Relaxed structures: R-3 CaPdF6(01-12) on P-4m2 AlInP2(100) [zincblende (110)]

4 cells of CaPdF6(01-12) on 5 of AlInP2(100), with [01-1-1] along [001]; the film is strained by −0.3% and −1.2% in the plane and +0.7% along its normal. The learned potential PET-MAD placed the film on the substrate, for up to three pairs of terminations. DFT then relaxed up to 6 Å on each side of the interface, with the rest of the substrate held and the rest of the film rigid, and the same atoms of each slab alone.

The interface (25 Al, 20 Ca, 120 F, 25 In, 50 P and 20 Pd atoms), relaxed in r2SCAN+rVV10:
260
Lattice="0 5.688 0 -19.9981 0 0 0 0 51.2" pbc="T T F"
P -18.003 3.938 6.709
P -14.004 3.938 6.709
P -10.004 3.938 6.709
P -6.004 3.938 6.709
P -2.005 3.938 6.709
In -16.004 5.266 7.292
In -12.005 5.266 7.292
In -8.005 5.266 7.292
In -4.005 5.266 7.292
In -0.006 5.266 7.292
P -15.999 1.528 8.847
P -11.999 1.528 8.847
P -8 1.528 8.847
P -4 1.528 8.847
P 0 1.528 8.847
Al -17.997 2.82 8.798
Al -13.998 2.82 8.798
Al -9.998 2.82 8.798
Al -5.999 2.82 8.798
Al -1.999 2.82 8.798
P -17.997 4.105 10.84
P -13.997 4.105 10.84
P -9.998 4.105 10.84
P -5.998 4.105 10.84
P -1.998 4.105 10.84
In -19.996 5.67 10.888
In -15.996 5.67 10.888
In -11.996 5.67 10.888
In -7.997 5.67 10.888
In -3.997 5.67 10.888
P -15.998 1.55 12.855
P -11.999 1.55 12.855
P -7.999 1.55 12.855
P -4 1.55 12.855
P 0 1.55 12.855
Al -17.998 2.844 12.855
Al -13.999 2.844 12.855
Al -9.999 2.844 12.855
Al -5.999 2.844 12.855
Al -2 2.844 12.855
In -15.998 0 14.855
In -11.999 0 14.855
In -7.999 0 14.855
In -4 0 14.855
In 0 0 14.855
P -17.998 4.138 14.855
P -13.999 4.138 14.855
P -9.999 4.138 14.855
P -5.999 4.138 14.855
P -2 4.138 14.855
P -15.998 1.55 16.855
P -11.999 1.55 16.855
P -7.999 1.55 16.855
P -4 1.55 16.855
P 0 1.55 16.855
Al -17.998 2.844 16.855
Al -13.999 2.844 16.855
Al -9.999 2.844 16.855
Al -5.999 2.844 16.855
Al -2 2.844 16.855
In -15.998 0 18.855
In -11.999 0 18.855
In -7.999 0 18.855
In -4 0 18.855
In 0 0 18.855
P -17.998 4.138 18.855
P -13.999 4.138 18.855
P -9.999 4.138 18.855
P -5.999 4.138 18.855
P -2 4.138 18.855
P -0.009 1.616 20.753
P -3.961 1.651 20.798
Al -13.973 2.682 20.785
Al -17.987 2.807 20.789
P -11.91 1.497 20.913
P -7.902 1.592 20.886
Al -9.904 2.889 20.925
Al -1.969 2.93 20.854
Al -5.935 2.964 20.914
P -16.031 1.418 20.974
P -1.837 4.38 22.704
P -13.927 3.857 22.769
P -18.162 4.029 22.808
In -3.815 0.23 22.858
In -19.737 0.37 22.921
P -9.811 4.16 22.948
P -5.789 4.277 22.916
In -15.954 5.361 22.887
In -11.966 5.503 22.868
In -7.846 0.17 23.004
P -18.89 2.52 24.275
P -3.047 2.082 24.591
Al -1 3.678 24.809
P -7.408 1.945 24.925
P -13.035 1.059 24.957
F -0.117 5.219 25.009
Al -5.296 3.091 25.085
F -15.838 2.859 25.216
Al -13.918 3.336 25.23
P -14.854 5.63 25.239
F -12.267 4.055 25.275
Al -9.137 3.648 25.353
F -9.496 5.312 25.518
F -5.714 4.681 25.799
F -3.078 1.004 26.046
F -10.306 2.746 26.205
Al -17.238 2.575 26.292
F -1.867 4.22 26.318
F -17.584 0.874 26.402
F -7.521 1.174 26.358
Pd -11.936 5.628 26.577
F -4.899 2.55 26.723
F -13.806 2.993 26.915
F -18.465 3.561 26.95
Pd -1.395 0.462 27.06
F -8.315 3.835 27.081
Pd -15.848 0.125 27.216
F -16.24 2.702 27.713
Pd -6.486 4.518 27.681
F -1.109 2.272 27.768
F -11.334 1.171 28.002
F -14.1 5.431 28.046
F -19.803 5.669 27.991
Ca -3.218 3.194 28.176
F -4.665 4.895 28.288
Ca -10.043 2.795 28.519
Ca -14.242 3.459 29
Ca -19.332 3.755 29.016
F -11.87 3.975 29.225
F -1.741 4.254 29.39
F -7.266 4.386 29.456
F -17.238 4.544 29.47
F -8.344 1.677 29.716
F -13.192 1.601 29.794
F -3.197 1.609 29.77
F -18.237 1.751 29.784
F -15.541 2.328 30.663
F -5.557 2.238 30.791
F -10.579 2.286 30.776
F -0.521 2.348 30.762
F -14.624 5.108 30.761
F -9.726 5.318 30.828
F -19.688 5.255 30.867
F -4.651 5.285 30.925
Pd -19.02 1.327 31.474
Pd -14.044 1.279 31.462
Pd -9.035 1.322 31.476
Pd -4.027 1.32 31.485
Ca -16.556 4.202 31.53
Ca -11.578 4.21 31.52
Ca -6.532 4.172 31.517
Ca -1.592 4.205 31.587
F -18.358 3.012 32.105
F -13.358 3.012 32.105
F -8.359 3.012 32.105
F -3.359 3.012 32.105
F -17.481 0.419 32.157
F -12.481 0.419 32.157
F -7.482 0.419 32.157
F -2.482 0.419 32.157
F -19.847 1.02 33.188
F -14.848 1.02 33.188
F -9.848 1.02 33.188
F -4.849 1.02 33.188
F -15.701 3.878 33.581
F -10.702 3.878 33.581
F -5.702 3.878 33.581
F -0.703 3.878 33.581
F -18.068 4.473 34.617
F -13.068 4.473 34.617
F -8.069 4.473 34.617
F -3.069 4.473 34.617
F -17.193 1.884 34.665
F -12.193 1.884 34.665
F -7.194 1.884 34.665
F -2.194 1.884 34.665
Ca -19.025 0.721 35.278
Ca -14.025 0.721 35.278
Ca -9.026 0.721 35.278
Ca -4.026 0.721 35.278
Pd -16.524 3.565 35.28
Pd -11.524 3.565 35.28
Pd -6.525 3.565 35.28
Pd -1.525 3.565 35.28
F -19.98 2.655 35.946
F -14.981 2.655 35.946
F -9.981 2.655 35.946
F -4.982 2.655 35.946
F -15.858 5.248 35.895
F -10.858 5.248 35.895
F -5.859 5.248 35.895
F -0.859 5.248 35.895
F -17.348 3.256 36.978
F -12.348 3.256 36.978
F -7.349 3.256 36.978
F -2.349 3.256 36.978
F -18.201 0.426 37.37
F -13.201 0.426 37.37
F -8.202 0.426 37.37
F -3.203 0.426 37.37
F -15.568 1.021 38.406
F -10.569 1.021 38.406
F -5.569 1.021 38.406
F -0.57 1.021 38.406
F -19.692 4.12 38.454
F -14.693 4.12 38.454
F -9.693 4.12 38.454
F -4.694 4.12 38.454
Pd -19.023 0.113 39.069
Pd -14.024 0.113 39.069
Pd -9.024 0.113 39.069
Pd -4.025 0.113 39.069
Ca -16.525 2.957 39.068
Ca -11.526 2.957 39.068
Ca -6.526 2.957 39.068
Ca -1.527 2.957 39.068
F -18.363 1.796 39.693
F -13.363 1.796 39.693
F -8.364 1.796 39.693
F -3.364 1.796 39.693
F -17.488 4.884 39.745
F -12.489 4.884 39.745
F -7.489 4.884 39.745
F -2.49 4.884 39.745
F -19.901 5.495 40.741
F -14.902 5.495 40.741
F -9.902 5.495 40.741
F -4.903 5.495 40.741
F -15.759 2.685 41.191
F -10.759 2.685 41.191
F -5.76 2.685 41.191
F -0.76 2.685 41.191
F -17.268 0.636 42.254
F -12.269 0.636 42.254
F -7.269 0.636 42.254
F -2.27 0.636 42.254
F -18.151 3.253 42.284
F -13.151 3.253 42.284
F -8.152 3.253 42.284
F -3.152 3.253 42.284
Ca -19.147 5.191 42.782
Ca -14.147 5.191 42.782
Ca -9.148 5.191 42.782
Ca -4.148 5.191 42.782
Pd -16.606 2.311 42.904
Pd -11.607 2.311 42.904
Pd -6.607 2.311 42.904
Pd -1.608 2.311 42.904
F -15.058 1.379 43.535
F -10.058 1.379 43.535
F -5.059 1.379 43.535
F -0.059 1.379 43.535
F -15.928 3.995 43.55
F -10.928 3.995 43.55
F -5.929 3.995 43.55
F -0.929 3.995 43.55
F -17.462 1.945 44.535
F -12.462 1.945 44.535
F -7.463 1.945 44.535
F -2.463 1.945 44.535

The strained slab of R-3 CaPdF6(01-12) alone (20 Ca, 120 F and 20 Pd atoms), relaxed in r2SCAN+rVV10:
160
Lattice="0 5.688 0 -19.9981 0 0 0 0 32" pbc="T T F"
F -10.317 4.554 6.785
F -0.228 4.426 6.869
F -15.296 5.543 7.003
F -5.265 5.496 7.004
F -16.822 3.112 7.513
F -6.809 3.071 7.508
F -12.662 5.643 7.63
F -2.613 5.609 7.593
F -7.788 5.635 7.856
F -17.803 5.678 7.87
F -2.105 2.927 8.011
F -12.122 2.96 7.952
Ca -13.897 1.632 8.414
Ca -3.878 1.577 8.412
Pd -11.253 4.616 8.411
Pd -1.238 4.591 8.448
Pd -16.246 4.72 8.423
Pd -6.232 4.678 8.417
Ca -8.595 1.942 8.505
Ca -18.616 1.99 8.504
F -10.391 0.591 8.837
F -0.38 0.576 8.842
F -14.695 3.727 8.941
F -4.684 3.68 8.937
F -9.849 3.605 9.223
F -19.881 3.591 9.349
F -15.721 0.613 9.358
F -5.712 0.576 9.351
F -7.169 3.925 9.941
F -17.176 3.954 9.946
F -12.181 4.597 10.121
F -2.217 4.649 10.125
F -13.16 1.526 10.532
F -3.162 1.537 10.535
F -18.1 1.411 10.565
F -8.089 1.399 10.57
F -10.536 2.033 11.574
F -0.548 2.025 11.589
F -15.535 2.072 11.596
F -5.537 2.069 11.596
F -19.614 5.131 11.638
F -14.651 5.147 11.63
F -9.612 5.13 11.633
F -4.651 5.146 11.631
Pd -18.986 1.141 12.234
Pd -8.985 1.139 12.233
Pd -13.986 1.153 12.225
Pd -3.986 1.153 12.225
Ca -16.511 3.999 12.193
Ca -11.498 3.993 12.173
Ca -6.509 3.998 12.193
Ca -1.501 3.994 12.167
F -18.323 2.83 12.831
F -13.323 2.83 12.831
F -8.324 2.83 12.831
F -3.324 2.83 12.831
F -17.445 0.237 12.883
F -12.446 0.237 12.883
F -7.447 0.237 12.883
F -2.447 0.237 12.883
F -19.812 0.838 13.914
F -14.813 0.838 13.914
F -9.813 0.838 13.914
F -4.814 0.838 13.914
F -15.666 3.696 14.307
F -10.667 3.696 14.307
F -5.667 3.696 14.307
F -0.668 3.696 14.307
F -18.033 4.291 15.342
F -13.033 4.291 15.342
F -8.034 4.291 15.342
F -3.034 4.291 15.342
F -17.157 1.702 15.391
F -12.158 1.702 15.391
F -7.158 1.702 15.391
F -2.159 1.702 15.391
Ca -18.99 0.538 16.004
Ca -13.99 0.538 16.004
Ca -8.991 0.538 16.004
Ca -3.991 0.538 16.004
Pd -16.489 3.383 16.006
Pd -11.489 3.383 16.006
Pd -6.49 3.383 16.006
Pd -1.49 3.383 16.006
F -15.823 5.066 16.621
F -10.823 5.066 16.621
F -5.824 5.066 16.621
F -0.824 5.066 16.621
F -19.945 2.473 16.672
F -14.946 2.473 16.672
F -9.946 2.473 16.672
F -4.947 2.473 16.672
F -17.312 3.074 17.704
F -12.313 3.074 17.704
F -7.313 3.074 17.704
F -2.314 3.074 17.704
F -18.166 0.244 18.096
F -13.166 0.244 18.096
F -8.167 0.244 18.096
F -3.167 0.244 18.096
F -15.533 0.839 19.132
F -10.534 0.839 19.132
F -5.534 0.839 19.132
F -0.534 0.839 19.132
F -19.657 3.938 19.18
F -14.658 3.938 19.18
F -9.658 3.938 19.18
F -4.659 3.938 19.18
Ca -16.49 2.775 19.794
Ca -11.491 2.775 19.794
Ca -6.491 2.775 19.794
Ca -1.492 2.775 19.794
Pd -18.988 5.619 19.795
Pd -13.989 5.619 19.795
Pd -8.989 5.619 19.795
Pd -3.99 5.619 19.795
F -18.328 1.614 20.419
F -13.328 1.614 20.419
F -8.329 1.614 20.419
F -3.329 1.614 20.419
F -17.453 4.702 20.471
F -12.454 4.702 20.471
F -7.454 4.702 20.471
F -2.454 4.702 20.471
F -19.866 5.313 21.467
F -14.867 5.313 21.467
F -9.867 5.313 21.467
F -4.868 5.313 21.467
F -15.724 2.503 21.917
F -10.724 2.503 21.917
F -5.725 2.503 21.917
F -0.725 2.503 21.917
F -17.233 0.454 22.98
F -12.234 0.454 22.98
F -7.234 0.454 22.98
F -2.235 0.454 22.98
F -18.116 3.071 23.01
F -13.116 3.071 23.01
F -8.117 3.071 23.01
F -3.117 3.071 23.01
Ca -19.112 5.009 23.508
Ca -14.112 5.009 23.508
Ca -9.113 5.009 23.508
Ca -4.113 5.009 23.508
Pd -16.571 2.129 23.63
Pd -11.571 2.129 23.63
Pd -6.572 2.129 23.63
Pd -1.572 2.129 23.63
F -15.023 1.198 24.261
F -10.023 1.198 24.261
F -5.024 1.198 24.261
F -0.024 1.198 24.261
F -15.893 3.813 24.276
F -10.893 3.813 24.276
F -5.894 3.813 24.276
F -0.894 3.813 24.276
F -17.427 1.763 25.261
F -12.427 1.763 25.261
F -7.428 1.763 25.261
F -2.428 1.763 25.261
